Relaxed surfaces of Cu2CdGeTe2S2 (Pmn21)

Miller indices refer to the conventional cell with roughly a = 8.3 Å, b = 6.9 Å, c = 6.7 Å. A slab's termination, or an adsorbate's site, needn't be the most stable one. Unless it was free, the lattice is the bulk crystal's, which may come from another functional.

A (010) slab (4 Cd, 8 Cu, 4 Ge, 8 S and 8 Te atoms), relaxed in r2SCAN:
32
Lattice="6.6952 0 0 0 8.2302 0 0 0 26.0941" pbc="T T F"
Te 5.924 1.992 7.118
Te 5.924 6.238 7.118
Cu 3.552 1.99 8.036
Cu 3.552 6.241 8.036
S 2.508 0 8.125
Ge 0.2 0 8.412
Cd 0.24 4.115 8.634
S 2.842 4.115 8.577
Cd 3.685 0 10.463
S 6.24 0 10.607
Ge 3.589 4.115 10.732
S 5.861 4.115 10.967
Cu 6.684 2.048 11.609
Cu 6.684 6.182 11.609
Te 2.553 2.11 11.969
Te 2.553 6.121 11.969
Te 5.9 2.005 14.126
Te 5.9 6.225 14.126
Cu 3.337 2.067 14.485
Cu 3.337 6.163 14.485
S 2.514 0 15.127
Ge 0.241 0 15.362
S 2.892 4.115 15.487
Cd 0.337 4.115 15.631
Cd 3.587 0 17.46
S 6.19 0 17.517
Ge 3.548 4.115 17.683
S 5.856 4.115 17.969
Cu 0.205 2.125 18.058
Cu 0.205 6.105 18.058
Te 2.576 2.123 18.976
Te 2.576 6.107 18.976

A (120) slab (8 Cd, 16 Cu, 8 Ge, 16 S and 16 Te atoms), relaxed in r2SCAN with the first 26 atoms held:
64
Lattice="6.6952 0 0 0 17.8643 0 0 0 28.3157" pbc="T T F"
Te 2.572 1.541 11.531
Te 5.92 6.176 11.931
S 2.538 8.401 12.099
Cu 3.359 6.244 12.278
Ge 0.261 8.501 12.337
Ge 3.609 13.155 12.78
Cu 0.011 15.412 12.84
S 5.885 13.255 13.019
Te 2.572 15.481 13.186
Te 5.92 2.251 13.586
Cu 3.359 2.451 13.877
S 2.895 4.73 13.985
Cd 0.339 4.78 14.102
Cd 3.686 9.293 14.214
S 6.243 9.342 14.33
Cu 0.011 11.622 14.438
Te 2.572 11.822 14.729
Te 5.92 16.456 15.129
S 2.538 0.818 15.297
Ge 0.261 0.918 15.535
Cu 3.359 16.525 15.476
Ge 3.609 5.571 15.979
Cu 0.011 7.828 16.038
S 5.885 5.672 16.217
Te 2.572 7.897 16.384
Te 5.92 12.532 16.784
Te 5.937 17.343 7.113
S 2.993 1.959 7.686
Cu 3.574 17.674 8.074
Cd 0.592 1.609 8.194
Te 5.945 13.637 8.628
S 2.536 15.855 8.834
Ge 0.22 15.965 9.074
Cu 3.585 13.994 9.494
Ge 3.591 2.975 9.616
S 5.899 2.885 9.844
Te 2.736 5.372 9.808
Cu 0.398 4.692 10.274
Te 5.96 9.76 10.321
S 2.853 12.286 10.819
Cd 0.248 12.308 10.887
Cd 3.68 16.869 10.986
S 6.248 16.851 11.088
Cu 3.59 10.14 11.155
Cu 0.016 1.255 11.263
Cu 3.364 12.817 17.052
Cu 0.243 3.933 17.161
S 2.901 15.086 17.228
Cd 0.332 15.068 17.329
Cd 3.596 1.765 17.428
S 6.201 1.787 17.496
Te 2.613 4.313 17.995
Cu 3.745 9.381 18.041
Te 6.084 8.701 18.508
S 2.552 11.187 18.471
Ge 0.244 11.098 18.699
Cu 0.237 0.079 18.822
Ge 3.568 15.971 19.241
S 5.884 16.082 19.481
Te 2.597 0.435 19.687
Cd 3.94 12.464 20.121
Cu 0.226 14.263 20.242
S 6.341 12.114 20.63
Te 2.589 14.594 21.203

A (110) slab (4 Cd, 8 Cu, 4 Ge, 8 S and 8 Te atoms), relaxed in r2SCAN:
32
Lattice="6.6952 0 0 0 10.7668 0 0 0 23.9524" pbc="T T F"
S 2.932 0.197 7.29
Te 5.885 8.414 7.495
Cd 0.527 0.017 7.864
Te 2.637 4.065 8.251
Cu 3.522 9.024 8.281
Ge 3.54 1.74 8.824
S 5.848 1.764 9.02
Cu 0.304 3.659 9.015
S 2.474 7.567 9.59
Ge 0.197 7.784 9.801
Te 5.797 5.494 10.228
Cu 3.184 5.463 10.371
Cu 6.692 0.65 10.851
Te 2.543 0.993 11.099
Cd 3.63 9.157 11.287
S 6.188 9.232 11.434
S 2.84 4.681 12.519
Cd 0.282 4.756 12.665
Te 5.89 2.153 12.853
Cu 3.345 2.496 13.102
Cu 6.532 8.45 13.581
Te 2.45 8.419 13.725
Ge 3.545 6.129 14.152
S 5.822 6.345 14.363
S 2.5 1.381 14.933
Cu 3.651 10.254 14.937
Ge 0.192 1.406 15.129
Cu 0.174 4.889 15.671
Te 5.984 9.848 15.702
Cd 3.874 3.128 16.088
Te 2.538 5.498 16.458
S 6.279 2.949 16.662

A (230) slab (12 Cd, 24 Cu, 12 Ge, 24 S and 24 Te atoms), relaxed in r2SCAN with the first 50 atoms held:
96
Lattice="6.6952 0 0 0 28.3263 0 0 0 28.5538" pbc="T T F"
Ge 3.609 13.005 11.209
Te 2.572 1.325 11.279
Ge 0.261 8.332 11.294
Te 2.572 15.362 11.35
S 2.895 22.521 11.34
S 5.885 13.132 11.435
Cu 3.359 6.082 11.49
Cu 3.359 20.244 11.49
Cd 0.339 22.583 11.451
Cu 0.011 11.669 13.029
Cu 0.011 25.831 13.03
Cd 3.686 9.33 13.069
S 2.538 18.781 13.085
Te 5.92 2.262 13.241
S 6.243 9.392 13.18
Te 5.92 16.551 13.17
Ge 3.609 23.581 13.226
Te 2.572 11.901 13.296
Ge 0.261 18.908 13.311
S 2.895 4.771 13.357
Te 2.572 25.938 13.367
Cu 3.359 2.494 13.507
Cd 0.339 4.833 13.468
Cu 3.359 16.659 13.507
S 5.885 23.708 13.451
Cu 0.011 8.081 15.047
Cu 0.011 22.245 15.046
S 2.538 1.031 15.102
Cd 3.686 19.906 15.086
Ge 3.609 5.831 15.243
S 6.243 19.968 15.197
Te 5.92 27.127 15.187
Ge 0.261 1.158 15.328
Te 5.92 12.839 15.258
Te 2.572 22.477 15.313
Te 2.572 8.188 15.384
S 2.895 15.347 15.374
S 5.885 5.958 15.468
Cu 3.359 13.07 15.524
Cd 0.339 15.409 15.485
Cu 3.359 27.235 15.524
Cd 3.686 2.156 17.103
Cu 0.011 4.495 17.063
S 2.538 11.607 17.119
Cu 0.011 18.657 17.064
S 6.243 2.218 17.213
Te 5.92 9.377 17.204
Ge 0.261 11.734 17.345
Ge 3.609 16.408 17.26
Te 5.92 23.415 17.275
Te 5.945 27.129 7.118
S 2.991 1.333 7.406
Cd 0.593 1.042 7.964
Cu 3.584 27.571 8.024
S 2.546 25.851 8.982
Te 2.716 4.942 9.147
Te 5.966 9.378 9.13
Te 5.967 23.609 9.053
Ge 3.587 2.544 9.22
Ge 0.23 25.973 9.217
S 2.977 11.878 9.37
S 5.895 2.493 9.46
Cu 0.377 4.346 9.722
Cu 3.602 24.086 9.845
Cu 3.602 9.807 9.993
Cd 0.578 11.641 9.971
Cu 0.019 1.021 11.037
Cd 3.688 27.072 11.023
S 2.544 8.175 11.055
S 6.255 27.072 11.125
Te 5.892 5.998 11.208
Te 5.962 19.971 11.155
Cu 0.241 14.957 11.658
Cu 3.589 9.782 16.896
Te 2.545 18.742 17.345
Te 2.615 4.769 17.399
S 2.907 25.994 17.429
S 5.891 16.565 17.499
Cu 3.366 23.719 17.517
Cd 0.34 25.994 17.531
Cd 3.925 13.099 18.583
Cu 0.254 14.932 18.561
Cu 0.254 0.654 18.709
Cu 3.724 20.394 18.832
S 2.547 22.247 19.094
S 6.325 12.861 19.184
Ge 0.24 22.195 19.334
Ge 3.578 27.093 19.336
Te 2.618 15.361 19.424
Te 6.064 19.797 19.407
Te 2.62 1.131 19.5
S 5.894 27.215 19.571
Cu 0.236 25.495 20.53
Cd 3.941 23.698 20.59
S 6.339 23.406 21.147
Te 2.597 25.937 21.436
